Relaxed structures: I-4 ZnIn2Te4(100) on I4/mcm SrS2(001)

1 cell of ZnIn2Te4(100) on 2 of SrS2(001), with [010] along [010]; the film is strained by −0.8% and −1.4% in the plane and +1.3% along its normal. The learned potential PET-MAD placed the film on the substrate, for up to three pairs of terminations. DFT then relaxed up to 6 Å on each side of the interface, with the rest of the substrate held and the rest of the film rigid, and the same atoms of each slab alone.

The interface (16 In, 40 S, 20 Sr, 32 Te and 8 Zn atoms), relaxed in r2SCAN+rVV10:
116
Lattice="6.1029 0 0 0 12.2057 0 0 0 57.6" pbc="T T F"
S 2.316 0.745 6.666
S 3.786 5.364 6.665
S 2.316 6.848 6.666
S 3.786 11.467 6.665
Sr 3.056 3.053 8.289
Sr 0.003 6.098 8.281
Sr 3.056 9.156 8.289
Sr 0.003 12.201 8.281
S 0.743 2.308 10.136
S 5.358 3.8 10.143
S 0.743 8.41 10.136
S 5.358 9.903 10.143
S 3.799 0.743 10.241
S 2.304 5.358 10.241
S 3.799 6.846 10.241
S 2.304 11.46 10.241
Sr 0 0 12.11
Sr 3.051 3.051 12.11
Sr 0 6.103 12.11
Sr 3.051 9.154 12.11
S 2.308 0.743 14.018
S 5.359 2.308 14.018
S 0.743 3.795 14.018
S 3.795 5.359 14.018
S 2.308 6.846 14.018
S 5.359 8.411 14.018
S 0.743 9.898 14.018
S 3.795 11.462 14.018
Sr 0 0 15.927
Sr 3.051 3.051 15.927
Sr 0 6.103 15.927
Sr 3.051 9.154 15.927
S 3.795 0.743 17.836
S 0.743 2.308 17.836
S 5.359 3.795 17.836
S 2.308 5.359 17.836
S 3.795 6.846 17.836
S 0.743 8.411 17.836
S 5.359 9.898 17.836
S 2.308 11.462 17.836
Sr 0 0 19.745
Sr 3.051 3.051 19.745
Sr 0 6.103 19.745
Sr 3.051 9.154 19.745
S 3.8 5.343 21.504
S 2.31 6.834 21.571
S 5.355 8.422 21.612
S 0.764 9.9 21.631
S 2.314 0.777 21.713
S 5.328 2.309 21.739
S 0.722 3.803 21.721
S 3.79 11.46 21.693
Sr 5.911 6.171 23.631
Sr 0.029 12.168 23.595
Sr 3.037 3.225 23.671
Sr 3.092 9.062 23.664
S 2.7 6.122 24.509
S 0.669 9.79 25.312
Te 0.053 3.023 25.439
S 5.285 8.342 25.538
Te 3.147 12.183 25.474
S 3.362 5.398 26.355
Zn 1.601 10.641 27.23
In 4.63 1.45 27.294
In 1.46 4.375 27.511
Te 3.16 8.931 28.529
Te 5.819 6.131 28.753
Te 0.276 12.181 28.906
Te 2.995 2.729 29.171
In 4.569 10.549 30.344
Zn 4.583 4.469 30.39
In 1.547 7.535 30.364
Te 0.109 2.847 31.7
Te 2.821 12.176 31.847
Te 3.291 6.074 32.019
Te 6.014 8.952 32.155
In 4.588 1.414 33.487
In 1.53 4.468 33.491
Zn 1.532 10.559 33.495
Te 3.16 8.95 34.817
Te 5.873 6.073 34.964
Te 0.239 12.177 35.136
Te 2.962 2.849 35.272
Zn 4.583 4.456 36.612
In 1.536 7.517 36.605
In 4.581 10.571 36.608
Te 0.109 2.847 37.934
Te 2.821 12.176 38.081
Te 3.291 6.074 38.253
Te 6.014 8.952 38.389
In 4.588 1.414 39.722
In 1.53 4.468 39.725
Zn 1.532 10.559 39.729
Te 3.16 8.95 41.051
Te 5.873 6.073 41.198
Te 0.239 12.177 41.37
Te 2.962 2.849 41.506
Zn 4.583 4.456 42.846
In 1.536 7.517 42.839
In 4.581 10.571 42.842
Te 0.109 2.847 44.168
Te 2.821 12.176 44.315
Te 3.291 6.074 44.487
Te 6.014 8.952 44.623
In 4.576 1.423 45.941
In 1.519 4.462 45.955
Zn 1.54 10.579 45.964
Te 3.019 8.837 47.3
Te 5.967 6.178 47.407
Te 0.245 0.017 47.627
Te 2.959 2.833 47.748
In 4.991 10.072 48.725
Zn 4.191 4.902 48.773
In 1.569 7.397 49.365
Te 3.147 5.786 50.877
Te 0.09 9.15 50.94

The strained slab of I-4 ZnIn2Te4(100) alone (16 In, 32 Te and 8 Zn atoms), relaxed in r2SCAN+rVV10:
56
Lattice="6.1029 0 0 0 12.2057 0 0 0 40.32" pbc="T T F"
Te 6.027 3.063 7.38
Te 2.965 11.873 7.446
In 4.551 1.294 8.918
In 1.137 3.953 9.599
Zn 1.899 11.025 9.551
Te 3.143 8.945 10.567
Te 5.876 6.111 10.696
Te 0.126 0.092 10.918
Te 3.121 2.736 11.013
Zn 4.574 4.483 12.369
In 1.54 7.525 12.378
In 4.589 10.565 12.365
Te 0.104 2.846 13.698
Te 2.817 12.175 13.845
Te 3.286 6.073 14.017
Te 6.009 8.951 14.153
In 4.583 1.414 15.485
In 1.526 4.467 15.489
Zn 1.528 10.559 15.493
Te 3.156 8.949 16.815
Te 5.869 6.072 16.962
Te 0.235 12.176 17.134
Te 2.958 2.848 17.27
Zn 4.579 4.456 18.61
In 1.532 7.516 18.602
In 4.577 10.57 18.606
Te 0.104 2.846 19.932
Te 2.817 12.175 20.079
Te 3.286 6.073 20.251
Te 6.009 8.951 20.387
In 4.583 1.414 21.72
In 1.526 4.467 21.723
Zn 1.528 10.559 21.727
Te 3.156 8.949 23.049
Te 5.869 6.072 23.196
Te 0.235 12.176 23.368
Te 2.958 2.848 23.504
Zn 4.579 4.456 24.844
In 1.532 7.516 24.837
In 4.577 10.57 24.84
Te 0.104 2.846 26.166
Te 2.817 12.175 26.313
Te 3.286 6.073 26.485
Te 6.009 8.951 26.621
In 4.572 1.423 27.939
In 1.515 4.461 27.953
Zn 1.535 10.578 27.962
Te 3.015 8.837 29.298
Te 5.963 6.178 29.405
Te 0.24 0.016 29.625
Te 2.955 2.832 29.745
In 4.987 10.071 30.724
Zn 4.187 4.902 30.771
In 1.565 7.396 31.363
Te 3.142 5.785 32.875
Te 0.086 9.149 32.938
